Relaxed surfaces of Sc2BiTe (Pbcm)

Miller indices refer to the conventional cell with roughly a = 8.5 Å, b = 7.3 Å, c = 6.9 Å. A slab's termination, or an adsorbate's site, needn't be the most stable one. Unless it was free, the lattice is the bulk crystal's, which may come from another functional.

A (010) slab with Sc2Te4 beyond the crystal's formula (12 Bi, 26 Sc and 16 Te atoms), relaxed in r2SCAN+rVV10:
54
Lattice="8.4487 0 0 0 13.7097 0 0 0 29.5238" pbc="T T F"
Te 1.057 8.576 8.642
Te 0.679 1.722 8.763
Sc 3.359 1.703 9.292
Bi 3.282 4.895 9.696
Bi 3.284 12.259 9.701
Te 7.341 5.133 9.879
Te 7.34 12.012 9.882
Sc 1.133 6.844 10.753
Sc 1.139 10.303 10.757
Sc 0.972 3.457 11.046
Sc 0.963 13.702 11.049
Sc 5.378 0.008 11.238
Sc 5.367 3.433 11.225
Sc 5.268 6.697 11.182
Sc 5.271 10.44 11.186
Bi 3.174 8.559 12.215
Te 7.414 8.553 12.218
Bi 3.106 1.729 12.335
Te 7.441 1.742 12.426
Te 1.053 5.174 13.515
Te 1.056 11.962 13.476
Bi 5.288 5.137 13.633
Bi 5.275 12.003 13.627
Sc 7.422 10.238 14.692
Sc 3.131 10.256 14.735
Sc 3.116 0 14.762
Sc 7.432 0 14.762
Sc 3.131 3.454 14.789
Sc 7.422 3.472 14.831
Sc 3.141 6.855 14.762
Sc 7.418 6.855 14.762
Bi 5.275 1.706 15.897
Bi 5.288 8.573 15.891
Te 1.056 1.747 16.048
Te 1.053 8.536 16.009
Te 7.441 11.968 17.097
Bi 3.106 11.98 17.188
Bi 3.174 5.151 17.309
Te 7.414 5.157 17.306
Sc 5.271 3.269 18.338
Sc 5.268 7.013 18.342
Sc 5.367 10.276 18.299
Sc 5.378 13.702 18.285
Sc 0.963 0.007 18.475
Sc 0.972 10.253 18.478
Sc 1.139 3.407 18.766
Sc 1.133 6.866 18.771
Te 7.34 1.697 19.642
Te 7.341 8.577 19.644
Bi 3.284 1.45 19.823
Bi 3.282 8.815 19.827
Sc 3.359 12.007 20.232
Te 0.679 11.988 20.761
Te 1.057 5.134 20.882

A (010) slab with Sc2Te2 beyond the crystal's formula (12 Bi, 26 Sc and 14 Te atoms), relaxed in r2SCAN+rVV10:
52
Lattice="8.4487 0 0 0 13.7097 0 0 0 29.5238" pbc="T T F"
Te 0.664 1.727 8.767
Sc 3.336 1.739 9.306
Bi 3.238 12.209 9.744
Bi 3.241 4.948 9.75
Te 7.381 5.186 9.897
Te 7.386 11.955 9.876
Sc 0.959 0.026 11.086
Sc 0.966 3.426 11.1
Sc 1.121 6.644 11.149
Sc 1.127 10.487 11.122
Sc 5.381 -0.001 11.187
Sc 5.368 3.455 11.221
Sc 5.271 6.705 11.21
Sc 5.268 10.421 11.168
Bi 3.16 8.559 12.156
Te 7.451 8.554 12.182
Bi 3.137 1.73 12.345
Te 7.408 1.743 12.429
Te 1.06 12.026 13.546
Te 1.06 5.111 13.591
Bi 5.286 12.008 13.58
Bi 5.293 5.131 13.651
Sc 7.41 10.245 14.649
Sc 3.161 10.262 14.688
Sc 3.182 0 14.762
Sc 7.382 0 14.762
Sc 3.161 3.447 14.835
Sc 3.139 6.855 14.762
Sc 7.435 6.855 14.762
Sc 7.41 3.465 14.875
Bi 5.286 1.702 15.944
Te 1.06 8.599 15.933
Bi 5.293 8.578 15.873
Te 1.06 1.684 15.977
Te 7.408 11.966 17.095
Bi 3.137 11.979 17.179
Te 7.451 5.156 17.342
Bi 3.16 5.151 17.367
Sc 5.381 0.001 18.336
Sc 5.271 7.005 18.314
Sc 5.368 10.255 18.303
Sc 1.127 3.223 18.402
Sc 5.268 3.289 18.356
Sc 1.121 7.066 18.375
Sc 0.966 10.284 18.424
Sc 0.959 13.684 18.438
Te 7.386 1.755 19.647
Te 7.381 8.524 19.627
Bi 3.238 1.501 19.78
Bi 3.241 8.762 19.773
Sc 3.336 11.97 20.218
Te 0.664 11.983 20.757

A (010) slab with Sc2Te2 beyond the crystal's formula (6 Bi, 14 Sc and 8 Te atoms), relaxed in r2SCAN+rVV10:
28
Lattice="6.8548 0 0 0 8.4487 0 0 0 29.5238" pbc="T T F"
Te 5.076 0.768 8.702
Sc 4.666 3.411 9.247
Bi 1.693 3.287 9.706
Te 1.596 7.346 9.858
Sc 3.296 0.945 11.021
Sc 6.805 1.043 10.981
Sc 6.784 5.309 11.136
Sc 3.279 5.436 11.246
Bi 5.025 3.131 12.265
Te 5.1 7.444 12.35
Te 1.608 1.059 13.505
Bi 1.583 5.277 13.612
Sc 3.326 7.41 14.733
Sc 3.32 3.144 14.764
Sc 6.748 3.144 14.76
Sc 6.754 7.41 14.791
Bi 5.011 5.277 15.912
Te 5.035 1.059 16.019
Te 1.673 7.444 17.173
Bi 1.598 3.131 17.258
Sc 6.707 5.436 18.278
Sc 3.356 5.309 18.388
Sc 6.724 0.945 18.502
Sc 3.378 1.043 18.543
Te 5.024 7.346 19.666
Bi 5.121 3.287 19.818
Sc 1.238 3.411 20.277
Te 1.648 0.768 20.822

A (010) slab with Te2 beyond the crystal's formula (6 Bi, 12 Sc and 8 Te atoms), relaxed in r2SCAN+rVV10:
26
Lattice="6.8548 0 0 0 8.4487 0 0 0 27.0946" pbc="T T F"
Te 5.141 0.932 7.491
Bi 1.714 3.268 8.621
Te 1.714 7.333 8.693
Sc 3.446 1.087 9.612
Sc 6.836 1.087 9.612
Sc 0.109 5.284 9.995
Sc 3.319 5.284 9.995
Bi 5.141 3.171 11.062
Te 5.141 7.412 11.092
Te 1.714 1.048 12.295
Bi 1.714 5.288 12.435
Sc 0 3.112 13.547
Sc 3.427 3.112 13.547
Sc 0 7.439 13.547
Sc 3.427 7.439 13.547
Bi 5.141 5.288 14.66
Te 5.141 1.048 14.8
Bi 1.714 3.171 16.033
Te 1.714 7.412 16.002
Sc 3.536 5.284 17.099
Sc 6.746 5.284 17.099
Sc 0.018 1.087 17.482
Sc 3.409 1.087 17.482
Te 5.141 7.333 18.402
Bi 5.141 3.268 18.473
Te 1.714 0.932 19.604

A (010) slab with Te2 beyond the crystal's formula (12 Bi, 24 Sc and 14 Te atoms), relaxed in r2SCAN+rVV10:
50
Lattice="8.4487 0 0 0 13.7097 0 0 0 27.0946" pbc="T T F"
Te 0.893 1.708 7.452
Bi 3.213 5.219 8.623
Bi 3.211 11.92 8.619
Te 7.371 5.23 8.702
Te 7.369 11.905 8.688
Sc 1.079 0.035 9.596
Sc 1.084 3.387 9.588
Sc 5.267 13.582 9.943
Sc 5.266 3.568 9.979
Sc 1.094 6.714 9.983
Sc 5.274 6.758 10.04
Sc 1.089 10.419 9.973
Sc 5.273 10.365 10.003
Bi 3.168 1.71 11.041
Bi 3.142 8.572 11.05
Te 7.394 1.717 11.07
Te 7.441 8.567 11.059
Te 1.052 5.083 12.344
Te 1.051 12.055 12.335
Bi 5.292 5.131 12.448
Bi 5.292 12.006 12.399
Sc 3.171 0 13.547
Sc 7.392 0 13.547
Sc 3.125 6.855 13.547
Sc 7.445 6.855 13.547
Sc 3.149 10.305 13.536
Sc 7.417 10.292 13.512
Sc 3.149 3.405 13.558
Sc 7.417 3.418 13.583
Bi 5.292 8.578 14.647
Bi 5.292 1.704 14.695
Te 1.051 1.655 14.76
Te 1.052 8.627 14.75
Bi 3.142 5.137 16.045
Te 7.441 5.143 16.036
Te 7.394 11.993 16.025
Bi 3.168 11.999 16.054
Sc 1.089 3.291 17.122
Sc 5.273 3.345 17.092
Sc 1.094 6.996 17.112
Sc 5.274 6.952 17.055
Sc 5.266 10.142 17.115
Sc 5.267 0.127 17.151
Sc 1.084 10.322 17.506
Sc 1.079 13.675 17.499
Te 7.369 1.805 18.407
Te 7.371 8.48 18.392
Bi 3.211 1.79 18.476
Bi 3.213 8.491 18.472
Te 0.893 12.002 19.642

A (010) slab (6 Bi, 12 Sc and 6 Te atoms), relaxed in r2SCAN+rVV10:
24
Lattice="6.8548 0 0 0 8.4487 0 0 0 24.6528" pbc="T T F"
Bi 1.714 3.157 7.39
Te 1.714 7.399 7.477
Sc 0.13 1.083 8.775
Sc 3.297 1.083 8.775
Sc 0.12 5.252 8.759
Sc 3.307 5.252 8.759
Bi 5.141 3.162 9.816
Te 5.141 7.402 9.813
Te 1.714 1.049 11.193
Bi 1.714 5.29 11.189
Sc 0 3.169 12.326
Sc 3.427 3.169 12.326
Sc 0 7.396 12.326
Sc 3.427 7.396 12.326
Te 5.141 1.049 13.46
Bi 5.141 5.29 13.464
Bi 1.714 3.162 14.837
Te 1.714 7.402 14.839
Sc 3.557 1.083 15.878
Sc 6.725 1.083 15.878
Sc 3.548 5.252 15.894
Sc 6.734 5.252 15.894
Te 5.141 7.399 17.176
Bi 5.141 3.157 17.262
